Relaxed surfaces of Al7Ga2Mn8Sn (P4/nmm)

Miller indices refer to the conventional cell with roughly a = 3.9 Å, c = 35.1 Å. A slab's termination, or an adsorbate's site, needn't be the most stable one. Unless it was free, the lattice is the bulk crystal's, which may come from another functional.

A (114) slab (56 Al, 16 Ga, 64 Mn and 8 Sn atoms, net moment 0.4 μB), relaxed in r2SCAN with the first 55 atoms held:
144
Lattice="5.5562 0 0 0 36.7075 0 0 0 25.0068" pbc="T T F"
Mn 1.389 20.105 10.566
Mn 4.167 20.087 10.56
Mn 1.389 2.187 10.704
Mn 4.167 2.186 10.704
Al 0 25.661 10.873
Al 2.778 25.661 10.873
Al 0 7.735 11.009
Al 2.778 7.735 11.009
Mn 1.389 31.212 11.179
Mn 4.167 31.211 11.178
Ga 0 17.941 11.336
Ga 2.778 17.941 11.336
Sn 1.389 13.653 11.431
Al 0 0.058 11.485
Al 2.778 0.058 11.485
Mn 1.389 23.531 11.654
Mn 4.167 23.533 11.654
Mn 1.389 5.606 11.79
Mn 4.167 5.607 11.79
Sn 4.167 15.486 12.013
Al 0 29.081 11.959
Al 2.778 29.081 11.959
Ga 0 11.197 12.109
Ga 2.778 11.197 12.109
Mn 1.389 34.635 12.266
Mn 4.167 34.634 12.266
Al 0 21.403 12.436
Al 2.778 21.403 12.436
Al 0 3.477 12.571
Al 2.778 3.477 12.571
Mn 1.389 26.953 12.741
Mn 4.167 26.951 12.74
Mn 4.167 9.033 12.879
Mn 1.389 9.051 12.884
Al 0 32.502 13.046
Al 2.778 32.502 13.046
Mn 1.389 19.246 13.208
Mn 4.167 19.264 13.214
Mn 1.389 1.345 13.351
Mn 4.167 1.346 13.352
Al 0 24.82 13.521
Al 2.778 24.82 13.521
Al 0 6.894 13.657
Al 2.778 6.894 13.657
Mn 1.389 30.37 13.826
Mn 4.167 30.371 13.826
Ga 0 17.1 13.984
Ga 2.778 17.1 13.984
Sn 4.167 12.812 14.079
Al 0 35.924 14.133
Al 2.778 35.924 14.133
Mn 1.389 22.692 14.302
Mn 4.167 22.69 14.302
Mn 1.389 4.766 14.438
Mn 4.167 4.765 14.438
Al 2.779 23.115 7.163
Al 5.555 23.115 7.163
Mn 1.389 28.647 7.452
Mn 4.167 28.646 7.45
Mn 1.389 10.71 7.591
Mn 4.167 10.738 7.607
Al 0 34.263 7.77
Al 2.778 34.263 7.77
Mn 4.167 20.949 7.878
Mn 1.389 20.966 7.889
Mn 1.389 3.045 8.06
Mn 4.167 3.043 8.059
Al 0.001 26.474 8.119
Al 2.777 26.474 8.119
Al 2.786 8.574 8.313
Al 5.548 8.574 8.313
Mn 1.389 32.065 8.402
Mn 4.167 32.064 8.402
Ga 2.806 18.851 8.577
Ga 5.528 18.851 8.577
Al 0.001 0.862 8.722
Al 2.777 0.862 8.722
Mn 1.389 6.409 9.031
Mn 1.389 24.397 8.972
Mn 4.167 24.403 8.97
Mn 4.167 6.424 9.05
Sn 4.167 14.457 9.186
Sn 1.389 16.475 9.264
Al 0 29.95 9.307
Al 2.778 29.95 9.307
Ga 0.023 12.05 9.37
Ga 2.755 12.05 9.37
Mn 1.389 35.502 9.593
Mn 4.167 35.502 9.593
Al 2.782 22.262 9.785
Al 5.552 22.262 9.785
Al 2.78 4.33 9.931
Al 5.555 4.33 9.931
Mn 1.389 27.785 10.115
Mn 4.167 27.784 10.115
Mn 1.389 9.878 10.277
Mn 4.167 9.897 10.296
Al 2.779 33.35 10.368
Al 5.556 33.35 10.368
Al -0.001 28.239 14.639
Al 2.779 28.239 14.639
Ga 0.003 10.322 14.777
Ga 2.775 10.322 14.777
Sn 1.389 14.608 14.758
Mn 1.389 33.803 14.892
Mn 4.167 33.803 14.892
Al 2.78 20.545 15.082
Al 5.554 20.545 15.082
Al 0.001 2.6 15.227
Al 2.777 2.6 15.227
Mn 1.389 26.09 15.413
Mn 4.167 26.09 15.412
Mn 4.167 8.142 15.534
Mn 1.389 8.139 15.559
Al 0 31.634 15.695
Al 2.778 31.634 15.695
Mn 4.167 18.419 15.862
Mn 1.389 0.461 16.025
Mn 4.167 0.461 16.026
Mn 1.389 18.49 16.04
Al 0 24.023 16.282
Al 2.778 24.023 16.282
Al 2.781 6.067 16.416
Al 5.554 6.067 16.416
Mn 1.389 29.526 16.605
Mn 4.167 29.525 16.607
Ga 0.008 16.347 16.666
Ga 2.77 16.347 16.666
Sn 1.389 11.867 16.764
Sn 4.167 13.923 16.899
Mn 1.389 21.839 16.944
Mn 4.167 21.844 16.941
Al 0 35.109 16.892
Al 2.779 35.109 16.892
Mn 1.389 3.877 17.139
Mn 4.167 3.874 17.135
Al 0 27.327 17.237
Al 2.778 27.327 17.237
Ga 2.829 9.399 17.369
Ga 5.505 9.399 17.369
Mn 1.389 32.934 17.554
Mn 4.167 32.935 17.553
Al 0 1.712 17.842
Al 2.778 1.712 17.842

A (113) slab (56 Al, 16 Ga, 64 Mn and 8 Sn atoms), relaxed in r2SCAN:
144
Lattice="5.5562 0 0 2.7781 35.9641 0 0 0 24.6707" pbc="T T F"
Mn 4.167 11.731 7.146
Mn 1.389 11.732 7.156
Al 2.777 6.335 7.261
Al 5.558 6.335 7.261
Mn 1.389 0.855 7.352
Mn 4.167 0.853 7.352
Al 2.778 31.343 7.426
Al 5.556 31.343 7.426
Mn 4.167 25.791 7.522
Mn 6.945 25.8 7.522
Ga 2.716 20.162 7.698
Ga 5.618 20.162 7.698
Mn 1.389 4.189 8.024
Mn 4.167 4.188 8.021
Al 2.775 9.627 7.996
Al 5.559 9.627 7.996
Mn 4.167 29.193 8.203
Mn 6.945 29.192 8.202
Al 2.778 34.704 8.168
Al 5.557 34.704 8.168
Al 2.777 23.696 8.382
Al 5.557 23.696 8.382
Sn 4.167 17.795 8.499
Sn 1.389 15.712 8.636
Ga 2.779 13.221 8.782
Ga 5.555 13.221 8.782
Mn 1.389 7.661 9.013
Mn 4.167 7.66 9.006
Al 2.778 2.208 9.153
Al 5.556 2.208 9.153
Mn 4.167 32.696 9.163
Mn 6.945 32.695 9.164
Mn 4.167 21.636 9.345
Al 2.779 27.183 9.298
Al 5.555 27.183 9.298
Mn 6.945 21.651 9.377
Al 2.778 5.585 9.918
Al 5.556 5.585 9.918
Mn 1.389 11.136 9.895
Mn 4.167 11.12 9.875
Mn 1.389 0.132 10.092
Mn 4.167 0.13 10.092
Al 2.778 30.61 10.081
Al 5.556 30.61 10.081
Ga 2.776 19.506 10.349
Ga 5.558 19.506 10.349
Mn 4.167 25.118 10.27
Mn 6.945 25.111 10.268
Sn 4.167 15.066 10.565
Al 2.778 9.052 10.783
Al 5.556 9.052 10.783
Mn 1.389 3.561 10.912
Mn 4.167 3.563 10.912
Al 2.778 34.049 10.976
Al 5.556 34.049 10.976
Mn 4.167 28.562 11.053
Mn 6.945 28.559 11.052
Al 2.785 23.062 11.161
Al 5.549 23.062 11.161
Sn 1.389 17.052 11.403
Ga 2.8 12.59 11.589
Ga 5.534 12.59 11.589
Mn 1.389 6.998 11.728
Mn 4.167 6.995 11.725
Al 2.778 1.521 11.863
Al 5.556 1.521 11.863
Mn 4.167 31.992 11.901
Mn 6.945 31.994 11.901
Al 2.778 26.518 12.017
Al 5.556 26.518 12.017
Mn 4.167 20.972 12.1
Mn 6.945 20.99 12.1
Mn 1.389 10.475 12.563
Mn 4.167 10.493 12.561
Al 2.778 4.942 12.662
Al 5.556 4.942 12.662
Al 2.778 29.937 12.821
Al 5.556 29.937 12.821
Mn 4.167 35.427 12.783
Mn 6.945 35.43 12.783
Mn 4.167 24.463 12.95
Mn 6.945 24.46 12.947
Ga 2.799 18.875 13.069
Ga 5.535 18.875 13.069
Sn 1.389 14.415 13.253
Al 2.785 8.404 13.508
Al 5.549 8.404 13.508
Mn 1.389 2.903 13.631
Mn 4.167 2.9 13.63
Al 2.778 33.372 13.709
Al 5.557 33.372 13.709
Mn 4.167 27.894 13.77
Mn 6.945 27.896 13.77
Al 2.779 22.403 13.886
Al 5.556 22.403 13.886
Sn 4.167 16.391 14.08
Ga 2.776 11.966 14.311
Ga 5.559 11.966 14.311
Mn 4.167 6.349 14.405
Mn 1.389 6.355 14.407
Al 2.778 0.849 14.601
Al 5.556 0.849 14.601
Mn 4.167 31.327 14.593
Mn 6.945 31.325 14.593
Mn 4.167 20.333 14.788
Mn 6.945 20.318 14.772
Al 2.778 25.869 14.759
Al 5.556 25.869 14.759
Mn 1.389 9.824 15.286
Mn 4.167 9.838 15.318
Al 2.779 4.284 15.384
Al 5.555 4.284 15.384
Al 2.778 29.247 15.531
Al 5.556 29.247 15.531
Mn 4.167 34.729 15.52
Mn 6.945 34.728 15.521
Mn 4.167 23.792 15.666
Mn 6.945 23.789 15.658
Ga 2.779 18.23 15.874
Ga 5.556 18.23 15.874
Sn 1.389 15.742 16.025
Sn 4.167 13.674 16.168
Al 2.777 7.781 16.287
Al 5.557 7.781 16.287
Mn 1.389 2.271 16.478
Mn 4.167 2.27 16.477
Al 2.778 32.72 16.516
Al 5.556 32.72 16.516
Al 2.776 21.822 16.672
Al 5.559 21.822 16.672
Mn 4.167 27.263 16.658
Mn 6.945 27.262 16.656
Ga 2.715 11.31 16.967
Ga 5.619 11.31 16.967
Mn 1.389 5.68 17.152
Mn 4.167 5.688 17.152
Al 2.778 0.12 17.255
Al 5.556 0.12 17.255
Mn 4.167 30.606 17.331
Mn 6.945 30.604 17.331
Al 2.777 25.114 17.413
Al 5.558 25.114 17.413
Mn 4.167 19.716 17.515
Mn 6.945 19.716 17.509
